Relaxed structures: Fm-3m InTe(110) on Pmmm KAuO2(011)

3 cells of InTe(110) on 4 of KAuO2(011), with [001] along [100]; the film is strained by +3.3% and −2.4% in the plane and −0.9% along its normal. The learned potential PET-MAD placed the film on the substrate, for up to three pairs of terminations. DFT then relaxed up to 6 Å on each side of the interface, with the rest of the substrate held and the rest of the film rigid, and the same atoms of each slab alone.

The interface (32 Au, 18 In, 32 K, 64 O and 18 Te atoms), relaxed in r2SCAN+rVV10:
164
Lattice="6.0499 0 0 0 13.5787 0 0 0 50.4" pbc="T T F"
O 1.517 1.448 7.382
O 4.542 1.448 7.382
O 1.517 8.237 7.382
O 4.542 8.237 7.382
Au 0.005 2.677 7.844
Au 3.03 2.677 7.844
Au 0.005 9.466 7.844
Au 3.03 9.466 7.844
K 0.009 6.139 7.941
K 3.034 6.139 7.941
K 0.009 12.928 7.941
K 3.034 12.928 7.941
O 1.515 3.921 8.341
O 4.54 3.921 8.341
O 1.515 10.71 8.341
O 4.54 10.71 8.341
O 1.514 6.396 10.279
O 4.539 6.396 10.279
O 1.514 13.185 10.279
O 4.539 13.185 10.279
Au 0.002 0.763 10.933
Au 3.027 0.763 10.933
K 0.003 4.159 10.861
K 3.028 4.159 10.861
Au 0.002 7.553 10.933
Au 3.027 7.553 10.933
K 0.003 10.948 10.861
K 3.028 10.948 10.861
O 1.514 1.93 11.564
O 4.538 1.93 11.564
O 1.514 8.719 11.564
O 4.538 8.719 11.564
O 1.512 4.585 13.201
O 4.537 4.585 13.201
O 1.512 11.375 13.201
O 4.537 11.375 13.201
K 0 2.333 13.893
K 3.025 2.333 13.893
Au 0 5.727 13.893
Au 3.025 5.727 13.893
K 0 9.122 13.893
K 3.025 9.122 13.893
Au 0 12.517 13.893
Au 3.025 12.517 13.893
O 1.512 0.08 14.586
O 4.537 0.08 14.586
O 1.512 6.869 14.586
O 4.537 6.869 14.586
O 1.512 2.761 16.211
O 4.537 2.761 16.211
O 1.512 9.55 16.211
O 4.537 9.55 16.211
K 0 0.508 16.903
K 3.025 0.508 16.903
Au 0 3.903 16.903
Au 3.025 3.903 16.903
K 0 7.298 16.903
K 3.025 7.298 16.903
Au 0 10.692 16.903
Au 3.025 10.692 16.903
O 1.512 5.045 17.595
O 4.537 5.045 17.595
O 1.512 11.834 17.595
O 4.537 11.834 17.595
O 1.512 0.937 19.221
O 4.537 0.937 19.221
O 1.512 7.726 19.221
O 4.537 7.726 19.221
Au 0 2.079 19.913
Au 3.025 2.079 19.913
K 0 5.473 19.913
K 3.025 5.473 19.913
Au 0 8.868 19.913
Au 3.025 8.868 19.913
K 0 12.262 19.913
K 3.025 12.262 19.913
O 1.512 3.221 20.605
O 4.537 3.221 20.605
O 1.512 10.01 20.605
O 4.537 10.01 20.605
O 1.512 5.902 22.23
O 4.537 5.902 22.23
O 1.512 12.691 22.23
O 4.537 12.691 22.23
Au 0 0.254 22.922
Au 3.025 0.254 22.922
K 0 3.649 22.922
K 3.025 3.649 22.922
Au 0 7.043 22.922
Au 3.025 7.043 22.922
K 0 10.438 22.922
K 3.025 10.438 22.922
O 1.512 1.396 23.615
O 4.537 1.396 23.615
O 1.512 8.185 23.615
O 4.537 8.185 23.615
O 4.537 4.086 25.215
O 4.537 10.864 25.224
O 1.512 4.04 25.294
O 1.513 10.83 25.281
K 0.003 1.81 25.91
K 3.023 1.811 25.91
Au 3.027 5.211 25.923
Au 6.047 5.211 25.923
Au 3.026 11.993 25.922
Au 6.049 11.993 25.922
K 0.001 8.606 25.951
K 3.024 8.606 25.952
O 4.537 6.386 26.545
O 1.512 6.329 26.644
O 1.513 13.119 26.632
O 4.537 13.158 26.563
O 4.539 2.237 28.149
O 4.538 9.025 28.233
O 1.514 2.088 28.495
O 1.513 8.897 28.525
Au 3.036 3.355 28.904
Au 6.043 3.355 28.904
K 3.032 6.72 28.915
K 6.045 6.72 28.914
K 3.047 13.515 28.875
K 6.031 13.515 28.876
Au 3.033 10.141 28.997
Au 6.043 10.142 28.997
O 4.539 4.63 29.238
O 4.538 11.389 29.4
O 1.515 4.414 29.774
O 1.514 11.275 29.792
Te 4.545 7.898 31.931
In 1.518 12.146 31.933
In 1.518 3.666 32.012
Te 4.544 12.692 32.111
Te 4.544 3.311 32.21
In 1.52 7.935 32.231
In 4.545 5.717 34.049
In 4.545 10.213 33.999
In 4.546 1.149 34.194
Te 1.521 1.158 34.247
Te 1.52 10.187 34.157
Te 1.52 5.726 34.266
Te 4.547 3.415 36.338
Te 4.546 7.948 36.283
Te 4.547 12.458 36.311
In 1.522 3.333 36.429
In 1.522 12.527 36.425
In 1.522 7.91 36.526
In 4.547 1.135 38.413
In 4.547 5.661 38.413
In 4.547 10.187 38.413
Te 1.523 1.139 38.51
Te 1.523 5.666 38.51
Te 1.523 10.192 38.51
Te 4.552 3.407 40.549
Te 4.552 7.933 40.549
Te 4.552 12.459 40.549
In 1.525 3.407 40.959
In 1.525 7.934 40.959
In 1.525 12.46 40.959
In 4.559 1.144 42.614
In 4.559 5.67 42.614
In 4.559 10.196 42.614
Te 1.534 1.14 42.99
Te 1.534 5.666 42.99
Te 1.534 10.192 42.99

The strained slab of Fm-3m InTe(110) alone (18 In and 18 Te atoms), relaxed in r2SCAN+rVV10:
36
Lattice="6.0499 0 0 0 13.5787 0 0 0 25.6" pbc="T T F"
Te 4.547 3.391 7.272
Te 4.547 7.917 7.272
Te 4.547 12.443 7.272
In 1.522 3.393 7.644
In 1.522 7.919 7.644
In 1.522 12.445 7.644
In 4.546 1.128 9.298
In 4.546 5.654 9.298
In 4.546 10.18 9.298
Te 1.521 1.129 9.636
Te 1.521 5.655 9.636
Te 1.521 10.182 9.636
Te 4.546 3.391 11.66
Te 4.546 7.917 11.66
Te 4.546 12.444 11.66
In 1.521 3.393 11.896
In 1.521 7.919 11.896
In 1.521 12.445 11.896
In 4.545 1.126 13.804
In 4.545 5.652 13.804
In 4.545 10.178 13.804
Te 1.521 1.13 13.901
Te 1.521 5.656 13.901
Te 1.521 10.183 13.901
Te 4.55 3.398 15.941
Te 4.55 7.924 15.941
Te 4.55 12.45 15.941
In 1.523 3.398 16.35
In 1.523 7.924 16.35
In 1.523 12.45 16.35
In 4.557 1.135 18.005
In 4.557 5.661 18.005
In 4.557 10.187 18.005
Te 1.532 1.13 18.382
Te 1.532 5.657 18.382
Te 1.532 10.183 18.382
